Relaxed surfaces of Dy12Ti2Si10O41 (C2/m)

Miller indices refer to the conventional cell with roughly a = 20.4 Å, b = 9.1 Å, c = 9.6 Å, beta = 101.4°. A slab's termination, or an adsorbate's site, needn't be the most stable one. Unless it was free, the lattice is the bulk crystal's, which may come from another functional.

A (310) slab (24 Dy, 82 O, 20 Si and 4 Ti atoms), relaxed in r2SCAN with the first 48 atoms held:
130
Lattice="9.5999 0 0 -1.9954 16.8895 0 0 0 25.2042" pbc="T T F"
Si 5.047 5.135 10.862
Si -1.262 16.514 11.025
Si 4.193 10.929 11.085
Si 3.597 16.578 11.111
Si -0.623 10.981 11.156
Ti 0.072 5.42 11.251
Dy 2.702 7.803 11.546
Dy 7.316 7.846 11.542
Dy 3.194 2.144 11.576
Dy 8.024 2.171 11.611
Dy 1.906 13.484 11.553
Dy 6.521 13.467 11.593
O 4.073 4.197 11.831
O 6.225 5.818 11.794
O 1.956 0.259 11.892
O 7.387 15.526 11.932
O 6.79 0.334 11.995
O 1.578 5.996 12.038
O 3.287 9.93 11.995
O 8.042 9.932 12
O 5.379 11.57 11.962
O 2.671 15.542 11.957
O 0.518 11.686 12.12
O 8.747 4.157 12.168
O 0.475 14.29 13.036
O 8.705 6.761 13.084
O 4.429 1.223 13.21
O 6.552 2.906 13.247
O 3.843 6.877 13.242
O 1.181 8.515 13.205
O 5.935 8.517 13.209
O 7.645 12.451 13.166
O 9.262 1.299 13.312
O 1.835 2.921 13.272
O 2.998 12.63 13.41
O 5.15 14.25 13.374
Dy 2.702 4.98 13.611
Dy 1.199 16.277 13.593
Dy 6.028 16.303 13.629
Dy 7.316 4.963 13.651
Dy 1.906 10.601 13.662
Dy 6.521 10.644 13.658
Si 0.246 7.466 14.048
Ti -0.449 13.027 13.953
Si 5.625 1.87 14.093
Si 5.029 7.519 14.119
Si 0.884 1.933 14.18
Si 4.176 13.312 14.343
O 0.558 2.623 7.568
O 4.961 8.39 7.741
O 2.466 5.094 7.751
O -0.518 13.923 7.75
O 4.213 13.999 7.8
O 0.051 8.469 7.865
O 5.453 2.864 8.014
O 1.78 10.619 8.042
O 6.448 10.724 8.017
O 1.119 16.177 7.99
O 5.75 16.315 7.971
O 6.966 5.176 8.265
Dy 3.419 6.976 8.299
Dy 8.067 7.071 8.329
Dy 2.693 12.557 8.342
Dy 4.129 1.178 8.377
Dy 8.622 1.369 8.384
Dy 7.511 12.586 8.386
Ti 1.642 3.694 8.521
Si 5.754 9.436 8.691
Si 0.33 14.952 8.672
Si 5.103 15.015 8.687
Si 1.008 9.402 8.772
Si 6.263 3.898 8.984
O 2.768 2.467 9.378
O 2.109 8.314 9.435
O 1.414 13.922 9.435
O 6.228 14.002 9.4
O 6.869 8.466 9.457
O 7.447 2.828 9.579
O 0.677 4.354 9.921
O 4.766 9.953 9.911
O -0.649 15.562 9.852
O 0.157 10.082 10.03
O 4.224 15.607 9.954
O 9.434 0.834 10.345
O 4.127 6.405 10.266
O 8.796 6.726 10.302
O 4.735 0.879 10.415
O 3.336 12.135 10.389
O 8.093 12.156 10.425
O 6.483 0.678 14.79
O 1.13 6.291 14.779
O 5.887 6.312 14.815
O 1.784 0.723 14.859
O 0.427 11.721 14.902
O 5.096 12.043 14.938
O -0.534 8.365 15.174
O 4.999 2.841 15.25
O 4.456 8.495 15.294
O -1.054 14.093 15.283
O 0.271 2.885 15.352
O 1.776 15.619 15.625
O 2.353 9.981 15.747
O 2.994 4.445 15.804
O 7.809 4.525 15.769
O 7.114 10.133 15.769
O 6.454 15.98 15.826
Si 2.96 14.549 16.22
Si 8.215 9.045 16.432
Si 4.119 3.432 16.517
Si 8.892 3.495 16.532
Si 3.468 9.011 16.513
Ti 7.581 14.753 16.683
Dy 2.596 0.189 16.82
Dy 7.089 0.38 16.827
Dy 1.712 5.861 16.818
Dy 6.53 5.89 16.862
Dy 1.156 11.377 16.875
Dy 5.803 11.472 16.906
O 2.257 13.271 16.939
O 3.472 2.132 17.233
O 8.103 2.27 17.214
O 2.775 7.724 17.187
O 7.443 7.828 17.163
O 3.769 15.584 17.19
O -0.428 9.978 17.34
O 5.01 4.448 17.404
O 0.141 4.524 17.454
O 4.262 10.058 17.463
O 6.756 13.353 17.453
O -0.935 15.825 17.636

A (20-1) slab (24 Dy, 82 O, 20 Si and 4 Ti atoms), relaxed in r2SCAN with the first 56 atoms held:
130
Lattice="9.0869 0 0 4.5434 12.5419 0 0 0 30.4403" pbc="T T F"
Dy 1.749 0.858 11.896
Dy 7.338 0.858 11.896
O 3.2 2.5 12.412
O 5.887 2.5 12.412
O 4.543 12.186 12.384
Si 9.087 11.232 12.528
O 9.087 4.561 12.627
O 9.087 9.636 12.849
Ti 4.543 10.497 12.99
O 3.214 6.542 13.152
O 5.873 6.542 13.152
Dy 7.379 8.203 13.313
Dy 10.795 8.203 13.313
O 6.104 9.932 13.722
O 12.069 9.932 13.722
O 9.087 6.838 13.825
O 9.087 12.023 13.964
Si 9.087 5.242 14.113
Si 4.543 6.133 14.065
O 1.344 1.335 14.172
O 7.742 1.335 14.172
O 4.543 4.5 14.301
Dy 2.757 3.048 14.566
Dy 6.329 3.048 14.566
O 7.751 4.737 14.893
O 10.422 4.737 14.893
Si 9.087 0.816 14.953
O 4.543 11.717 15.136
O 4.543 1.726 15.304
Si 4.543 0.084 15.487
O 7.751 8.705 15.548
O 10.422 8.705 15.548
Dy 6.329 10.395 15.874
Dy 11.844 10.395 15.874
O 4.543 8.942 16.139
Si 9.087 8.2 16.327
O 7.742 12.108 16.268
O 10.431 12.108 16.268
Si 4.543 7.309 16.375
O 9.087 1.419 16.476
O 9.087 6.604 16.615
O 2.983 3.51 16.718
O 6.104 3.51 16.718
Dy 7.379 5.239 17.127
Dy 10.795 5.239 17.127
O 3.214 6.9 17.288
O 5.873 6.9 17.288
Ti 4.543 2.946 17.45
O 9.087 3.807 17.591
O 9.087 8.881 17.814
Si 9.087 2.211 17.912
O 5.887 10.943 18.029
O 12.287 10.943 18.029
O 4.543 1.257 18.057
Dy 2.795 0.042 18.544
Dy 6.292 0.042 18.544
O 4.543 7.843 7.873
O 3.203 2.313 8.012
O 5.884 2.313 8.012
Dy 1.861 3.89 8.182
Dy 7.226 3.89 8.182
O 9.087 2.517 8.483
Si 4.543 1.658 8.629
O 3.194 5.548 8.649
O 5.893 5.548 8.649
Si 4.543 6.454 8.615
O 9.087 12.53 8.606
O 5.958 9.966 8.862
O 12.216 9.966 8.862
O 9.087 6.754 9.161
Ti 4.543 9.099 9.427
Si 9.087 1.298 9.516
Dy 7.451 11.193 9.493
Dy 10.723 11.193 9.493
O 1.361 0.463 9.732
O 7.726 0.463 9.732
O 9.087 9.598 9.741
O 4.543 7.088 10.211
Si 9.087 7.944 10.197
O 4.543 1.955 10.264
O 7.705 4.254 10.374
O 10.469 4.254 10.374
Dy 2.727 5.975 10.925
Dy 6.36 5.975 10.925
O 9.087 2.204 11.121
Si 9.087 3.913 11.126
O 4.543 4.51 11.229
O 7.718 7.735 11.173
O 10.456 7.735 11.173
O 4.543 9.621 11.388
Si 4.543 2.929 11.569
O 7.763 11.716 11.661
O 10.411 11.716 11.661
O 1.324 1.726 18.779
O 7.763 1.726 18.779
Si 4.543 10.513 18.872
O 4.543 3.821 19.052
O 4.543 8.932 19.211
O 7.718 5.707 19.267
O 10.456 5.707 19.267
Si 9.087 9.529 19.314
O 9.087 11.238 19.319
Dy 2.727 7.468 19.515
Dy 6.36 7.468 19.515
O 7.705 9.188 20.066
O 10.469 9.188 20.066
Si 9.087 5.499 20.243
O 4.543 6.355 20.229
O 4.543 11.487 20.176
O 3.182 0.438 20.708
O 5.905 0.438 20.708
O 9.087 3.845 20.7
Dy 1.636 2.25 20.948
Dy 7.451 2.25 20.948
Si 9.087 12.145 20.925
Ti 4.543 4.343 21.013
O 9.087 6.689 21.279
O 3.129 3.476 21.578
O 5.958 3.476 21.578
O 9.087 0.913 21.834
Si 4.543 6.988 21.826
O 3.194 7.894 21.791
O 5.893 7.894 21.791
Si 4.543 11.785 21.811
O 9.087 10.926 21.957
Dy 7.226 9.553 22.259
Dy 10.948 9.553 22.259
O 5.884 11.13 22.428
O 12.29 11.13 22.428
O 4.543 5.599 22.568

A (111) slab (24 Dy, 82 O, 20 Si and 4 Ti atoms), relaxed in r2SCAN with the first 66 atoms held:
130
Lattice="11.1398 0 0 -1.9865 13.0684 0 0 0 29.7692" pbc="T T F"
O 2.868 7.853 11.896
Ti 4.477 8.64 12.137
O 7.651 12.801 12.141
O 2.976 0.317 12.312
Dy 2.158 11.469 12.286
O 3.841 13.065 12.358
O 6.684 9.685 12.499
O 4.001 10.332 12.586
O 0.125 10.423 12.603
Dy 5.664 11.792 12.553
Si 5.512 1.558 12.69
O 6.941 2.34 12.823
Si 8.384 3.047 13.038
Dy 6.192 5.752 13.323
O 0.461 7.352 13.26
O 8.128 4.607 13.419
O 7.875 7.407 13.388
O 0.038 4.349 13.516
O 5.081 7.625 13.489
O 4.075 4.715 13.646
Dy 9.755 6.177 13.589
Si 7.549 8.979 13.716
O 8.957 9.814 13.784
Si -0.722 10.522 14.009
Dy 10.39 0.426 14.146
O 4.738 1.689 14.115
O 9.145 2.291 14.237
O 1.025 1.995 14.374
O -0.962 12.111 14.356
Dy 2.751 0.564 14.533
O 2.008 11.724 14.544
O 6.391 12.352 14.613
Si 0.862 3.61 14.739
Si 3.154 4.784 15.03
Dy 1.264 7.829 15.237
O 6.778 9.11 15.156
O 0.021 9.737 15.225
O 2.991 6.399 15.395
O 2.991 9.351 15.413
O 6.011 6.102 15.532
Dy 4.766 7.967 15.623
O -0.722 6.705 15.654
Si 2.751 10.94 15.761
O 4.212 11.648 15.985
O -0.059 3.678 16.123
Si 5.62 12.483 16.054
Dy 5.401 2.216 16.18
O 10.075 0.768 16.28
O 3.978 4.044 16.253
O 7.281 0.987 16.381
Dy 8.963 2.641 16.447
O 7.027 3.786 16.35
O 3.555 1.041 16.509
Si 6.771 5.347 16.731
O 8.214 6.053 16.946
Si 9.644 6.835 17.079
Dy 7.505 9.67 17.216
O 1.904 11.039 17.166
O 9.168 11.13 17.183
O 6.485 11.776 17.27
O 9.328 8.396 17.411
O 1.04 8.076 17.457
Dy -0.129 9.993 17.484
O 5.518 8.661 17.628
Ti 8.692 12.822 17.632
O 1.148 0.54 17.873
O 6.508 11.206 8.132
O 7.219 0.696 8.855
Si 6.157 12.431 9.097
O 4.719 4.053 9.282
Dy 5.179 1.821 9.407
O 9.54 4.786 9.419
Dy 8.865 2.459 9.547
O 9.598 0.16 9.582
O 7.181 5.793 9.624
O 3.261 0.835 9.748
O 8.64 7.838 9.732
Dy 6.797 9.655 9.735
O 6.944 3.214 9.902
Si 6.108 4.615 9.977
Si 8.776 6.174 9.963
O 5.708 11.584 10.418
O 0.476 8.358 10.484
O 5.203 8.52 10.508
O 8.685 10.885 10.517
O 0.815 0.191 10.825
Si 8.538 12.504 10.79
Si 2.242 1.029 11
O 1.701 5.461 11.008
Dy -0.018 4.138 11.166
Dy -1.313 9.038 11.241
O 1.855 2.612 11.268
O 5.531 5.096 11.405
O 9.677 6.25 11.386
O 4.752 2.301 11.48
Dy 3.485 4.209 11.498
O 9.248 2.877 11.648
Ti 1.278 7.191 11.572
O 5.908 5.516 18.121
Ti 2.738 1.202 18.198
Dy 0.531 4.184 18.271
O -0.736 6.092 18.289
O 5.478 2.143 18.383
O 9.625 3.298 18.364
O 2.161 5.781 18.501
Dy 3.342 12.424 18.528
Dy 4.034 4.256 18.603
O 2.315 2.933 18.761
Si 1.774 7.364 18.77
O 3.201 8.202 18.944
Si 4.631 8.958 18.979
O 3.54 0.035 19.285
O 4.484 10.576 19.252
O 7.966 12.942 19.261
O 7.461 9.878 19.351
Si 6.38 2.219 19.806
Si 9.047 3.778 19.792
O 8.212 5.179 19.867
O 6.516 0.555 20.037
O 0.755 7.558 20.021
Dy 6.372 11.806 20.034
O 7.974 2.601 20.145
Dy 6.291 5.935 20.222
O 5.558 8.233 20.187
O 5.615 3.608 20.35
Dy 9.976 6.572 20.362
O 10.437 4.34 20.487
Si 7.012 9.031 20.672
O 7.937 7.697 20.914
O 6.661 10.256 21.637

A (40-1) slab (36 Dy, 123 O, 30 Si and 6 Ti atoms), relaxed in r2SCAN with the first 79 atoms held:
195
Lattice="9.0869 0 0 4.5434 19.8862 0 0 0 29.741" pbc="T T F"
O 9.087 6.135 11.942
Dy 1.749 7.443 11.958
Dy 7.338 7.443 11.958
O 9.087 8.843 12.096
O 1.561 3.54 12.312
O 7.526 3.54 12.312
Si 9.087 10.414 12.442
Si 4.543 9.472 12.485
O 6.104 16.346 12.614
O 12.069 16.346 12.614
O 4.543 11.044 12.83
Dy 6.292 12.443 12.969
Dy 11.882 12.443 12.969
O 4.543 13.752 12.985
O 3.2 8.761 13.064
O 5.887 8.761 13.064
Ti 4.543 15.544 13.073
Si 9.087 14.688 13.217
O 4.543 5.378 13.339
O 3.208 1.706 13.527
O 5.879 1.706 13.527
O 9.087 16.285 13.534
Dy 7.379 17.786 13.655
Dy 10.795 17.786 13.655
O 9.087 19.242 13.707
Si 9.087 0.099 13.755
O 7.754 13.94 13.823
O 10.42 13.94 13.823
Si 4.543 0.941 14.053
O 9.087 10.582 14.054
O 9.087 1.698 14.165
O 7.742 7.009 14.243
O 10.431 7.009 14.243
O 9.087 4.645 14.304
O 5.873 19.257 14.441
O 12.301 19.257 14.441
Dy 1.786 3.141 14.477
Dy 7.301 3.141 14.477
Si 9.087 6.231 14.764
O 4.543 15.734 14.871
Si 4.543 5.35 14.977
Dy 2.757 8.44 15.264
Dy 6.329 8.44 15.264
O 3.214 12.21 15.3
O 5.873 12.21 15.3
O 4.543 6.936 15.438
O 3.199 4.572 15.499
O 5.888 4.572 15.499
O 4.543 9.883 15.576
O 4.543 0.999 15.687
Si 9.087 10.64 15.688
O 7.754 17.527 15.918
O 10.42 17.527 15.918
Si 4.543 11.481 15.986
O 9.087 12.225 16.035
Dy 7.379 13.681 16.086
Dy 10.795 13.681 16.086
O 7.751 9.874 16.214
O 10.422 9.874 16.214
O 9.087 15.183 16.207
O 9.087 6.203 16.402
Si 9.087 16.779 16.524
O 1.343 2.82 16.677
O 7.744 2.82 16.677
Ti 4.543 15.923 16.668
O 4.543 17.716 16.756
Dy 6.292 19.024 16.772
Dy 11.882 19.024 16.772
O 9.087 0.537 16.911
O 6.104 15.121 17.127
O 12.069 15.121 17.127
Si 4.543 1.167 17.299
Si 9.087 2.108 17.256
O 2.983 8.041 17.429
O 6.104 8.041 17.429
O 4.543 2.738 17.645
Dy 2.795 4.138 17.783
Dy 6.292 4.138 17.783
O 4.543 5.446 17.799
O 8.868 2.758 7.437
O 1.496 5.289 7.663
O 7.651 5.425 7.705
Ti 9.078 4.434 8.091
O 4.714 19.777 8.088
Dy 7.674 1.346 8.256
Si 4.569 3.129 8.431
O 12.443 17.426 8.422
Dy 2.477 0.105 8.622
O 4.511 4.775 8.586
O 4.514 7.785 8.61
O 5.159 13.021 8.713
O 6.16 17.849 8.686
Si 4.607 18.3 8.773
Dy 2.843 6.324 8.859
Dy 6.197 6.341 8.869
O 3.168 10.111 8.889
O 3.276 2.291 9.005
O 5.934 10.054 8.952
O 5.965 2.541 9.081
O 9.094 10.137 9.241
O 8.82 19.066 9.185
Si 4.533 9.356 9.258
Dy 6.98 11.872 9.434
O 9.069 12.842 9.438
O 10.522 15.057 9.522
O 7.829 15.168 9.462
Si 9.064 8.645 9.664
Dy 10.921 11.594 9.667
O 7.732 7.784 9.77
O 10.401 7.777 9.763
O 9.085 4.143 9.958
Si 9.137 14.399 9.962
Si 4.689 13.59 10.133
Dy 11.729 16.549 10.314
O 4.574 15.233 10.41
Dy 6.554 16.477 10.406
O 7.973 0.98 10.483
O 4.449 18.436 10.503
O 1.489 0.617 10.58
O 3.301 12.871 10.717
Si 9.069 18.94 10.794
O 4.493 9.058 10.904
O 6.037 13.097 10.976
O 3.208 5.951 11.069
O 5.868 5.98 11.072
Si 0.06 0.053 11.206
O 4.546 0.654 11.256
Dy 6.231 2.091 11.324
Dy 2.894 2.166 11.311
O 10.443 18.206 11.28
O 4.573 3.65 11.36
O 7.776 18.139 11.412
O 9.103 14.397 11.62
Si 4.547 5.232 11.71
Ti 9.081 4.324 11.755
O 7.751 11.09 11.825
O 10.463 11.06 11.823
O 3.208 0.491 17.916
O 5.92 0.521 17.918
Si 9.09 6.349 18.032
Ti 4.538 7.257 17.986
O 9.103 17.07 18.121
O 7.776 13.328 18.329
O 9.117 7.931 18.381
Dy 7.437 9.415 18.43
Dy 10.775 9.49 18.417
O 9.09 10.927 18.485
Si 4.603 11.528 18.535
O 10.443 13.261 18.461
O 1.324 5.601 18.669
O 7.751 5.63 18.672
O 9.036 2.523 18.837
O 6.037 18.37 18.765
Si 9.069 12.527 18.947
O 12.388 18.597 19.024
O 6.032 10.964 19.161
O 4.449 13.031 19.238
O 3.429 10.601 19.258
Dy 6.554 14.99 19.336
O 4.574 16.234 19.331
Dy 11.729 14.918 19.427
Si 4.689 17.877 19.608
O 4.542 7.437 19.783
Si 9.137 17.068 19.779
O 3.189 3.797 19.971
O 5.857 3.804 19.978
Si 4.521 2.936 20.077
Dy 10.921 19.874 20.074
O 10.522 16.41 20.219
O 7.829 16.3 20.279
O 9.069 18.625 20.303
Dy 6.98 19.595 20.307
O 4.551 1.444 20.5
Si 9.076 2.225 20.483
O 8.82 12.401 20.556
O 10.508 9.04 20.66
O 7.819 9.29 20.736
O 1.391 1.527 20.789
O 7.712 1.47 20.852
Dy 1.653 5.24 20.872
Dy 7.386 5.257 20.882
Si 4.607 13.167 20.968
O 5.159 18.446 21.029
O 9.058 3.796 21.131
Dy 7.02 11.476 21.119
O 6.16 13.619 21.055
O 9.054 6.806 21.155
Si 9.113 8.452 21.31
O 3.356 14.041 21.319
Dy 3.13 10.235 21.485
Ti 4.535 7.147 21.65
O 4.714 11.69 21.654
O 3.107 6.156 22.036
O 6.039 6.292 22.078
O 4.325 8.823 22.304
